Relaxed structures: Cmcm CrB(010) on I41/amd MoB(001)

5 cells of CrB(010) on 4 of MoB(001), with [201] along [010]; the film is strained by −3.9% and −4.1% in the plane and +2.2% along its normal. The learned potential PET-MAD placed the film on the substrate, for up to three pairs of terminations. DFT then relaxed up to 6 Å on each side of the interface, with the rest of the substrate held and the rest of the film rigid, and the same atoms of each slab alone.

The interface (54 B, 30 Cr and 24 Mo atoms), relaxed in r2SCAN+rVV10:
108
Lattice="6.2301 0 0 0 6.2301 0 0 0 38.4" pbc="T T F"
B 1.558 0.004 7.659
B 4.673 0.004 7.659
B 1.558 3.119 7.659
B 4.673 3.119 7.659
Mo 0 1.559 7.988
Mo 3.115 1.559 7.988
Mo 0 4.674 7.988
Mo 3.115 4.674 7.988
Mo 1.557 0 9.889
Mo 4.672 0 9.889
Mo 1.557 3.115 9.889
Mo 4.672 3.115 9.889
B 3.113 1.557 10.521
B 6.228 1.557 10.521
B 3.113 4.672 10.521
B 6.228 4.672 10.521
B 1.556 1.558 11.592
B 4.671 1.558 11.592
B 1.556 4.673 11.592
B 4.671 4.673 11.592
Mo 3.114 0.002 12.292
Mo 6.229 0.002 12.292
Mo 3.114 3.117 12.292
Mo 6.229 3.117 12.292
Mo 1.554 1.578 14.081
Mo 4.671 1.581 14.062
Mo 1.56 4.653 14.081
Mo 4.673 4.651 14.062
B 0.012 0.002 14.759
B 0.005 3.119 14.816
B 3.108 3.112 14.815
B 3.101 6.229 14.759
B 3.109 1.557 15.824
B 6.227 1.565 15.825
B 0.005 4.673 15.824
B 3.116 4.665 15.825
Mo 4.672 0 16.419
Mo 1.557 0 16.515
Mo 4.672 3.115 16.526
Mo 1.557 3.115 16.578
Mo 3.098 1.513 18.372
Mo 6.186 1.56 18.378
Mo 0.017 4.715 18.372
Mo 3.158 4.668 18.378
B 4.672 6.229 18.554
B 1.557 6.229 18.845
B 4.672 3.114 18.854
B 1.557 3.113 19.389
Cr 1.004 1.238 20.586
Cr 3.436 2.558 20.582
Cr 5.909 3.667 20.582
Cr 2.111 4.987 20.585
Cr 4.673 6.228 20.561
B 2.843 0.646 21.248
B 0.272 5.579 21.248
B 5.303 1.841 21.253
B 1.558 3.112 21.275
B 4.043 4.383 21.253
B 5.926 0.61 22.25
B 2.198 1.869 22.281
B 4.673 3.112 22.27
B 0.918 4.355 22.281
B 3.419 5.615 22.25
Cr 4.06 1.244 22.938
Cr 0.314 2.478 22.949
Cr 2.801 3.746 22.949
Cr 5.286 4.981 22.938
Cr 1.558 6.227 22.949
Cr 5.919 0.619 24.563
Cr 2.182 1.865 24.561
Cr 4.673 3.112 24.561
Cr 0.934 4.36 24.561
Cr 3.426 5.606 24.563
B 4.05 1.243 25.229
B 0.312 2.489 25.229
B 2.804 3.735 25.229
B 5.296 4.981 25.229
B 1.558 6.227 25.229
B 0.935 1.243 26.256
B 3.427 2.489 26.256
B 5.919 3.735 26.256
B 2.181 4.981 26.256
B 4.673 6.227 26.256
Cr 2.804 0.621 26.907
Cr 5.296 1.867 26.907
Cr 1.558 3.113 26.907
Cr 4.05 4.359 26.907
Cr 0.312 5.605 26.907
Cr 0.935 1.243 28.52
Cr 3.427 2.489 28.52
Cr 5.919 3.735 28.52
Cr 2.181 4.981 28.52
Cr 4.673 6.227 28.52
B 2.803 0.62 29.207
B 5.295 1.866 29.207
B 1.557 3.112 29.207
B 4.049 4.358 29.207
B 0.311 5.604 29.207
B 5.918 0.62 30.293
B 2.18 1.866 30.293
B 4.672 3.112 30.293
B 0.934 4.358 30.293
B 3.426 5.604 30.293
Cr 4.048 1.244 30.773
Cr 0.31 2.49 30.773
Cr 2.803 3.736 30.773
Cr 5.295 4.982 30.773
Cr 1.556 6.228 30.773

The strained slab of Cmcm CrB(010) alone (30 B and 30 Cr atoms), relaxed in r2SCAN+rVV10:
60
Lattice="6.2301 0 0 0 6.2301 0 0 0 24" pbc="T T F"
Cr 0.937 1.239 6.958
Cr 3.429 2.485 6.958
Cr 5.921 3.731 6.958
Cr 2.183 4.977 6.958
Cr 4.675 6.223 6.958
B 2.806 0.616 7.452
B 5.298 1.862 7.452
B 1.56 3.108 7.452
B 4.052 4.354 7.452
B 0.314 5.6 7.452
B 5.921 0.616 8.51
B 2.183 1.862 8.51
B 4.675 3.108 8.51
B 0.937 4.354 8.51
B 3.429 5.6 8.51
Cr 4.052 1.239 9.209
Cr 0.314 2.485 9.209
Cr 2.806 3.731 9.209
Cr 5.298 4.977 9.209
Cr 1.56 6.223 9.209
Cr 5.921 0.616 10.815
Cr 2.183 1.862 10.815
Cr 4.675 3.108 10.815
Cr 0.937 4.354 10.815
Cr 3.429 5.6 10.815
B 4.052 1.238 11.487
B 0.314 2.485 11.487
B 2.806 3.731 11.487
B 5.298 4.977 11.487
B 1.56 6.223 11.487
B 0.937 1.239 12.514
B 3.429 2.485 12.514
B 5.921 3.731 12.514
B 2.183 4.977 12.514
B 4.675 6.223 12.514
Cr 2.806 0.617 13.165
Cr 5.298 1.863 13.165
Cr 1.56 3.109 13.165
Cr 4.052 4.355 13.165
Cr 0.314 5.601 13.165
Cr 0.937 1.239 14.778
Cr 3.429 2.485 14.778
Cr 5.921 3.731 14.778
Cr 2.183 4.977 14.778
Cr 4.675 6.223 14.778
B 2.805 0.615 15.465
B 5.298 1.861 15.465
B 1.56 3.107 15.465
B 4.052 4.353 15.465
B 0.314 5.599 15.465
B 5.92 0.615 16.551
B 2.182 1.861 16.551
B 4.674 3.107 16.551
B 0.936 4.353 16.551
B 3.428 5.599 16.551
Cr 4.051 1.24 17.031
Cr 0.313 2.486 17.031
Cr 2.805 3.732 17.031
Cr 5.297 4.978 17.031
Cr 1.559 6.224 17.031

The interface (54 B, 30 Cr and 24 Mo atoms), relaxed in r2SCAN+rVV10:
108
Lattice="6.2301 0 0 0 6.2301 0 0 0 38.4" pbc="T T F"
B 1.558 0.004 7.628
B 4.673 0.004 7.628
B 1.558 3.119 7.628
B 4.673 3.119 7.628
Mo 0 1.559 7.957
Mo 3.115 1.559 7.957
Mo 0 4.674 7.957
Mo 3.115 4.674 7.957
Mo 1.557 0 9.858
Mo 4.672 0 9.858
Mo 1.557 3.115 9.858
Mo 4.672 3.115 9.858
B 3.113 1.557 10.49
B 6.228 1.557 10.49
B 3.113 4.672 10.49
B 6.228 4.672 10.49
B 1.556 1.558 11.562
B 4.671 1.558 11.562
B 1.556 4.673 11.562
B 4.671 4.673 11.562
Mo 3.114 0.002 12.261
Mo 6.229 0.002 12.261
Mo 3.114 3.117 12.261
Mo 6.229 3.117 12.261
Mo 1.556 1.559 14.043
Mo 4.671 1.559 14.044
Mo 1.557 4.674 14.042
Mo 4.671 4.674 14.039
B 6.229 0.003 14.746
B 3.113 3.114 14.746
B 3.115 0.004 14.771
B 6.228 3.113 14.771
B 3.117 1.541 15.791
B 6.226 1.575 15.791
B 0.007 4.658 15.779
B 3.105 4.688 15.779
Mo 1.516 0.002 16.485
Mo 1.597 3.114 16.485
Mo 4.625 3.123 16.481
Mo 4.718 6.223 16.481
Mo 3.127 1.337 18.291
Mo 6.216 1.778 18.292
Mo 0.004 4.492 18.253
Mo 3.109 4.853 18.253
B 4.381 3.145 18.877
B 4.961 6.2 18.876
B 1.258 0.035 18.962
B 1.854 3.079 18.961
B 1.556 1.556 19.974
B 4.032 0.379 20.194
B 5.309 2.733 20.194
B 2.732 4.055 20.222
B 0.38 5.287 20.222
Cr 4.671 4.671 20.628
Cr 5.928 0.909 20.841
Cr 3.414 2.204 20.842
Cr 0.896 3.398 20.808
Cr 2.215 5.945 20.808
Cr 4.054 0.316 22.414
Cr 1.556 1.556 22.405
Cr 5.288 2.796 22.414
Cr 2.805 4.048 22.414
Cr 0.306 5.294 22.414
B 5.916 0.933 23.091
B 3.425 2.178 23.091
B 0.934 3.425 23.08
B 4.671 4.671 23.054
B 2.177 5.916 23.08
B 0.933 0.307 24.108
B 4.671 1.556 24.111
B 2.179 2.804 24.108
B 5.913 4.049 24.098
B 3.428 5.292 24.098
Cr 2.8 0.931 24.754
Cr 0.311 2.18 24.754
Cr 4.048 3.428 24.753
Cr 1.556 4.671 24.753
Cr 5.293 5.914 24.753
Cr 0.933 0.31 26.402
Cr 4.671 1.556 26.402
Cr 2.179 2.802 26.402
Cr 5.917 4.048 26.402
Cr 3.425 5.294 26.402
B 2.801 0.933 27.043
B 0.309 2.179 27.043
B 4.048 3.425 27.043
B 1.555 4.671 27.043
B 5.293 5.917 27.043
B 4.048 0.309 28.093
B 1.556 1.555 28.093
B 5.294 2.801 28.093
B 2.802 4.047 28.093
B 0.31 5.293 28.093
Cr 5.916 0.932 28.703
Cr 3.424 2.178 28.703
Cr 0.932 3.424 28.703
Cr 4.67 4.67 28.703
Cr 2.178 5.916 28.703
Cr 4.048 0.311 30.368
Cr 1.556 1.557 30.368
Cr 5.294 2.803 30.368
Cr 2.802 4.049 30.368
Cr 0.31 5.295 30.368
B 5.917 0.933 30.857
B 3.425 2.179 30.857
B 0.933 3.425 30.857
B 4.671 4.671 30.857
B 2.179 5.917 30.857

The strained slab of Cmcm CrB(010) alone (30 B and 30 Cr atoms), relaxed in r2SCAN+rVV10:
60
Lattice="6.2301 0 0 0 6.2301 0 0 0 24" pbc="T T F"
B 4.047 0.308 6.68
B 1.555 1.554 6.68
B 5.293 2.8 6.68
B 2.801 4.046 6.68
B 0.309 5.292 6.68
Cr 5.916 0.931 7.176
Cr 3.424 2.177 7.176
Cr 0.932 3.423 7.176
Cr 4.67 4.669 7.176
Cr 2.178 5.915 7.176
Cr 4.047 0.308 8.838
Cr 1.555 1.554 8.838
Cr 5.293 2.8 8.838
Cr 2.801 4.046 8.838
Cr 0.309 5.292 8.838
B 5.916 0.931 9.482
B 3.424 2.177 9.482
B 0.932 3.423 9.482
B 4.67 4.669 9.482
B 2.178 5.915 9.482
B 0.932 0.308 10.519
B 4.67 1.554 10.519
B 2.178 2.8 10.519
B 5.916 4.046 10.519
B 3.424 5.292 10.519
Cr 2.801 0.931 11.169
Cr 0.309 2.177 11.169
Cr 4.047 3.423 11.169
Cr 1.555 4.669 11.169
Cr 5.293 5.915 11.169
Cr 0.932 0.308 12.816
Cr 4.67 1.554 12.816
Cr 2.178 2.8 12.816
Cr 5.916 4.046 12.816
Cr 3.424 5.292 12.816
B 2.801 0.931 13.458
B 0.309 2.177 13.458
B 4.047 3.423 13.458
B 1.555 4.669 13.458
B 5.293 5.915 13.458
B 4.047 0.308 14.507
B 1.555 1.554 14.507
B 5.293 2.8 14.507
B 2.801 4.046 14.507
B 0.309 5.292 14.507
Cr 5.916 0.93 15.117
Cr 3.424 2.176 15.117
Cr 0.932 3.422 15.117
Cr 4.67 4.668 15.117
Cr 2.178 5.914 15.117
Cr 4.048 0.309 16.782
Cr 1.556 1.555 16.782
Cr 5.294 2.801 16.782
Cr 2.802 4.047 16.782
Cr 0.31 5.293 16.782
B 5.917 0.931 17.271
B 3.424 2.177 17.271
B 0.932 3.423 17.271
B 4.67 4.669 17.271
B 2.179 5.915 17.271
